Relaxed structures from a DFT study of WF5 adsorbed on W(110)

They can include metastable forms and reference structures, such as a clean host or a free molecule. Learned potentials proposed many of the starting structures, and made any amorphous part.

A slab (F5W65), relaxed in rev-vdW-DF2 with the first 32 atoms held:
70
Lattice="10.9878 0 0 -3.6626 10.3594 0 0 0 25" pbc="T T F"
W 0 0 6
W 2.747 0 6
W 5.494 0 6
W 8.241 0 6
W -0.916 2.59 6
W 1.831 2.59 6
W 4.578 2.59 6
W 7.325 2.59 6
W -1.831 5.18 6
W 0.916 5.18 6
W 3.663 5.18 6
W 6.41 5.18 6
W -2.747 7.769 6
W 0 7.769 6
W 2.747 7.769 6
W 5.494 7.769 6
W 0.916 1.295 8.243
W 3.663 1.295 8.243
W 6.41 1.295 8.243
W 9.156 1.295 8.243
W 0 3.885 8.243
W 2.747 3.885 8.243
W 5.494 3.885 8.243
W 8.241 3.885 8.243
W -0.916 6.475 8.243
W 1.831 6.475 8.243
W 4.578 6.475 8.243
W 7.325 6.475 8.243
W -1.831 9.064 8.243
W 0.916 9.064 8.243
W 3.663 9.064 8.243
W 6.41 9.064 8.243
W 8.258 0.029 10.462
W 1.838 2.577 10.484
W 4.576 2.591 10.486
W 7.314 2.606 10.484
W 10.07 2.591 10.495
W 0.894 5.154 10.462
W 3.642 5.192 10.499
W 6.383 5.199 10.496
W 9.138 5.184 10.484
W 0.013 7.757 10.499
W 2.745 7.771 10.491
W 5.476 7.785 10.499
W 8.239 7.771 10.486
W -0.893 10.343 10.496
W -3.648 10.357 10.484
W 1.847 10.351 10.499
W 3.673 1.283 12.648
W 9.171 1.323 12.623
W 6.404 1.36 12.636
W 2.746 3.825 12.636
W -0.021 3.861 12.623
W 5.477 3.902 12.648
W -0.979 6.458 12.636
W 7.303 6.485 12.648
W -1.817 9.059 12.648
W 6.465 9.085 12.636
W 0.929 1.285 12.656
W 8.221 3.899 12.656
W 1.759 6.381 12.692
W 3.726 9.163 12.692
W 4.524 6.513 12.771
W 0.961 9.032 12.77
W 2.739 7.775 14.754
F 1.591 6.151 14.899
F 4.375 6.618 14.946
F 1.102 8.93 14.944
F 3.891 9.397 14.901
F 2.732 7.775 16.68

A slab (F5W65), relaxed in rev-vdW-DF2 with the first 32 atoms held:
70
Lattice="10.9878 0 0 -3.6626 10.3594 0 0 0 25" pbc="T T F"
W 0 0 6
W 2.747 0 6
W 5.494 0 6
W 8.241 0 6
W -0.916 2.59 6
W 1.831 2.59 6
W 4.578 2.59 6
W 7.325 2.59 6
W -1.831 5.18 6
W 0.916 5.18 6
W 3.663 5.18 6
W 6.41 5.18 6
W -2.747 7.769 6
W 0 7.769 6
W 2.747 7.769 6
W 5.494 7.769 6
W 0.916 1.295 8.243
W 3.663 1.295 8.243
W 6.41 1.295 8.243
W 9.156 1.295 8.243
W 0 3.885 8.243
W 2.747 3.885 8.243
W 5.494 3.885 8.243
W 8.241 3.885 8.243
W -0.916 6.475 8.243
W 1.831 6.475 8.243
W 4.578 6.475 8.243
W 7.325 6.475 8.243
W -1.831 9.064 8.243
W 0.916 9.064 8.243
W 3.663 9.064 8.243
W 6.41 9.064 8.243
W -0.935 10.332 10.443
W 5.481 0.005 10.488
W 8.224 0.015 10.494
W 10.978 0.004 10.489
W -0.914 2.589 10.483
W 1.839 2.58 10.488
W 4.589 2.605 10.502
W 7.311 2.595 10.5
W -1.826 5.18 10.488
W 0.935 5.169 10.494
W 3.671 5.168 10.5
W 6.418 5.191 10.477
W 0.007 7.762 10.489
W 2.745 7.771 10.483
W 5.492 7.775 10.488
W 8.238 7.766 10.495
W 9.166 1.307 12.647
W 0.012 3.878 12.644
W 8.264 3.906 12.63
W 1.839 6.488 12.647
W 4.59 6.504 12.63
W 7.337 6.492 12.648
W -1.832 9.063 12.629
W 3.651 9.074 12.644
W 0.898 1.285 12.651
W 3.643 1.269 12.654
W 5.525 3.929 12.723
W -0.908 6.471 12.657
W 0.912 9.045 12.651
W 6.403 9.071 12.657
W 6.435 1.275 12.774
W 2.719 3.904 12.772
F 6.286 1.539 14.806
F 5.387 3.736 14.829
F 3.018 3.856 14.805
W 4.196 2.056 14.972
F 2.553 1.798 15.847
F 4.497 0.424 15.854
